Relaxed crystal structures

Na2CdSiS4 (I-42m), relaxed in HSE06:
{"group": "I-42m", "cell": {"a": 5.523, "c": 12.745}, "sites": [["Si", "2a", 0, 0, 0], ["Cd", "2b", 0, 0, 0.5], ["Na", "4d", 0, 0.5, 0.25], ["S", "8i", 0.2157, 0.2157, 0.1027]]}

K4CaSi2S6 (C2), relaxed in HSE06:
{"group": "C2", "cell": {"a": 7.033, "b": 12.123, "c": 8.32, "beta": 106.47}, "sites": [["Ca", "2a", 0, 0.3333, 0], ["K", "2a", 0, 0.6648, 0], ["K", "2b", 0, 0.5094, 0.5], ["K", "2b", 0, 0.1757, 0.5], ["K", "2b", 0, 0.8155, 0.5], ["Si", "4c", 0.048, -0.0022, 0.145], ["S", "4c", 0.7865, 0.9826, 0.2272], ["S", "4c", 0.1973, 0.1524, 0.2211], ["S", "4c", 0.2451, 0.8604, 0.2253]]}

KSiH3S (C2/m), relaxed in HSE06:
{"group": "C2/m", "cell": {"a": 6.634, "b": 6.628, "c": 11.682, "beta": 94.45}, "sites": [["K", "4i", 0.783, 0, 0.1324], ["S", "4i", 0.2885, 0, 0.144], ["Si", "4i", 0.2448, 0, 0.3192], ["H", "4i", 0.0253, 0, 0.3398], ["H", "8j", 0.3325, 0.1811, 0.3798]]}

KSiH3S (P21/c), relaxed in HSE06:
{"group": "P2_1/c", "cell": {"a": 11.421, "b": 4.647, "c": 9.285, "beta": 92.82}, "sites": [["K", "4e", 0.1364, 0.2472, 0.1332], ["Si", "4e", 0.3253, 0.6491, 0.3933], ["H", "4e", 0.3566, 0.0324, 0.7679], ["H", "4e", 0.3585, 0.0254, 0.0245], ["H", "4e", 0.4044, 0.5968, 0.8955], ["S", "4e", 0.1476, 0.7443, 0.8839]]}

K3SiS3 (C2/m), relaxed in HSE06:
{"group": "C2/m", "cell": {"a": 8.656, "b": 12.379, "c": 8.145, "beta": 116.62}, "sites": [["K", "4e", 0.25, 0.25, 0], ["K", "4h", 0, 0.33, 0.5], ["K", "4i", 0.7804, 0, 0.3133], ["Si", "4i", 0.1147, 0, 0.1521], ["S", "4i", 0.3575, 0, 0.1411], ["S", "8j", 0.0948, 0.1413, 0.2926]]}

K3SiH3S2 (I4cm), relaxed in HSEsol:
{"group": "I4cm", "cell": {"a": 8.34, "c": 11.44}, "sites": [["H", "4a", 0, 0, 0], ["K", "4a", 0, 0, 0.2414], ["K", "8c", 0.1804, 0.6804, -0.0223], ["Si", "4b", 0.5, 0, 0.1927], ["S", "8c", 0.1503, 0.6503, 0.2839], ["H", "8c", 0.0981, 0.5981, 0.6066]]}

K6Si2H5S4Cl (I4), relaxed in HSE06:
{"group": "I4", "cell": {"a": 8.542, "c": 11.778}, "sites": [["H", "2a", 0, 0, 0], ["Cl", "2a", 0, 0, 0.5017], ["K", "2a", 0, 0, 0.2338], ["K", "2a", 0, 0, 0.7589], ["K", "8c", 0.1734, 0.6807, 0.9754], ["Si", "4b", 0, 0.5, 0.1963], ["S", "8c", 0.1467, 0.6477, 0.286], ["H", "8c", 0.096, 0.5953, 0.6129]]}

K2NaSiH3S2 (I4cm), relaxed in HSEsol:
{"group": "I4cm", "cell": {"a": 7.812, "c": 11.803}, "sites": [["H", "4a", 0, 0, 0], ["Na", "4a", 0, 0, 0.1929], ["K", "8c", 0.1833, 0.6833, 0.9533], ["Si", "4b", 0.5, 0, 0.1634], ["S", "8c", 0.162, 0.662, 0.2494], ["H", "8c", 0.1041, 0.6041, 0.5795]]}

Rb3SiH3S2 (I4cm), relaxed in HSE06:
{"group": "I4cm", "cell": {"a": 8.842, "c": 12}, "sites": [["H", "4a", 0, 0, 0], ["Rb", "4a", 0, 0, 0.2439], ["Rb", "8c", 0.1811, 0.6811, 0.9797], ["Si", "4b", 0.5, 0, 0.1993], ["S", "8c", 0.1425, 0.6425, 0.2869], ["H", "8c", 0.0927, 0.5927, 0.6176]]}

K6Si2H5S4F (P21), relaxed in HSE06:
{"group": "P2_1", "cell": {"a": 8.387, "b": 11.374, "c": 8.679, "beta": 90.19}, "sites": [["K", "2a", 0.0686, 0, 0.0499], ["K", "2a", 0.1369, 0.5198, 0.5027], ["K", "2a", 0.2415, 0.2532, 0.7784], ["K", "2a", 0.2548, 0.744, 0.7804], ["K", "2a", 0.3639, 0.0229, 0.4963], ["K", "2a", 0.4177, 0.4974, 0.0331], ["Si", "2a", 0.2262, 0.2948, 0.2528], ["Si", "2a", 0.2745, 0.7944, 0.2555], ["H", "2a", 0.1198, 0.3576, 0.139], ["H", "2a", 0.1727, 0.895, 0.3134], ["H", "2a", 0.2865, 0.9858, 0.7953], ["H", "2a", 0.3266, 0.3959, 0.3114], ["H", "2a", 0.3792, 0.858, 0.1417], ["S", "2a", 0.0867, 0.233, 0.4327], ["S", "2a", 0.1287, 0.6794, 0.1352], ["S", "2a", 0.3706, 0.1804, 0.1309], ["S", "2a", 0.4149, 0.7354, 0.4368], ["F", "2a", 0.2085, 0.4871, 0.7933]]}

K6Si2H5S4F (P21), relaxed in HSEsol:
{"group": "P2_1", "cell": {"a": 8.237, "b": 11.231, "c": 8.509, "beta": 90.15}, "sites": [["K", "2a", 0.0702, 0, 0.0514], ["K", "2a", 0.1389, 0.5211, 0.5023], ["K", "2a", 0.2431, 0.2545, 0.7808], ["K", "2a", 0.2528, 0.7431, 0.7835], ["K", "2a", 0.3617, 0.0242, 0.496], ["K", "2a", 0.4164, 0.4968, 0.0339], ["Si", "2a", 0.2275, 0.2958, 0.2539], ["Si", "2a", 0.2721, 0.795, 0.2576], ["H", "2a", 0.1221, 0.3594, 0.1347], ["H", "2a", 0.1661, 0.8958, 0.317], ["H", "2a", 0.2872, 0.9859, 0.7978], ["H", "2a", 0.3313, 0.3979, 0.3129], ["H", "2a", 0.3737, 0.8603, 0.1374], ["S", "2a", 0.0827, 0.2361, 0.436], ["S", "2a", 0.126, 0.6747, 0.1407], ["S", "2a", 0.373, 0.1773, 0.1337], ["S", "2a", 0.4197, 0.7392, 0.44], ["F", "2a", 0.2079, 0.4884, 0.7951]]}

K6Si2H5S4F (C2), relaxed in HSE06:
{"group": "C2", "cell": {"a": 13.237, "b": 8.647, "c": 7.268, "beta": 95.44}, "sites": [["H", "2a", 0, 0, 0], ["F", "2b", 0, -0.0107, 0.5], ["K", "4c", 0.1676, -0.0303, 0.2641], ["K", "4c", 0.9433, 0.2221, 0.2569], ["K", "4c", 0.8908, 0.8197, 0.2454], ["Si", "4c", 0.6268, 0.0358, 0.263], ["S", "4c", 0.6732, 0.837, 0.4108], ["S", "4c", 0.7233, 0.123, 0.0787], ["H", "4c", 0.604, 0.1628, 0.3962], ["H", "4c", 0.5228, 1.0078, 0.1653]]}

K6Si2H5S4F (P1), relaxed in HSE06:
{"group": "P1", "cell": {"a": 7.765, "b": 8.805, "c": 7.265, "alpha": 90.22, "beta": 90.4, "gamma": 122.47}, "sites": [["H", "1a", 0, 0, 0], ["F", "1a", -0.0497, -0.0375, 0.5047], ["K", "1a", 0.3389, 0.1564, 0.2188], ["K", "1a", 0.8559, 0.1529, 0.2784], ["K", "1a", 0.7793, 0.7223, 0.2405], ["K", "1a", 0.6348, 0.8192, 0.7261], ["K", "1a", 0.0995, 0.801, 0.7575], ["K", "1a", 0.1872, 0.2391, 0.7245], ["Si", "1a", 0.2218, 0.6414, 0.2565], ["Si", "1a", 0.7328, 0.3145, 0.7661], ["S", "1a", 0.3314, 0.506, 0.4031], ["S", "1a", 0.6339, 0.4634, 0.9016], ["S", "1a", 0.4219, 0.8476, 0.0823], ["S", "1a", 0.5298, 0.1141, 0.5824], ["H", "1a", 0.1332, 0.7139, 0.3892], ["H", "1a", 0.8051, 0.2321, 0.9034], ["H", "1a", 0.0339, 0.5053, 0.1493], ["H", "1a", 0.928, 0.4418, 0.666]]}

Na6Si2H5S4F (C2), relaxed in HSE06:
{"group": "C2", "cell": {"a": 11.706, "b": 8.098, "c": 6.597, "beta": 95.84}, "sites": [["H", "2a", 0, 0, 0], ["F", "2b", 0, 0.9762, 0.5], ["Na", "4c", 0.1737, 0.9623, 0.2462], ["Na", "4c", 0.9448, 0.1925, 0.2657], ["Na", "4c", 0.8926, 0.823, 0.2535], ["Si", "4c", 0.6144, 0.024, 0.2661], ["S", "4c", 0.6805, 0.8172, 0.4275], ["S", "4c", 0.7179, 0.1317, 0.0632], ["H", "4c", 0.5839, 0.1561, 0.4109], ["H", "4c", 0.4989, -0.0219, 0.1628]]}
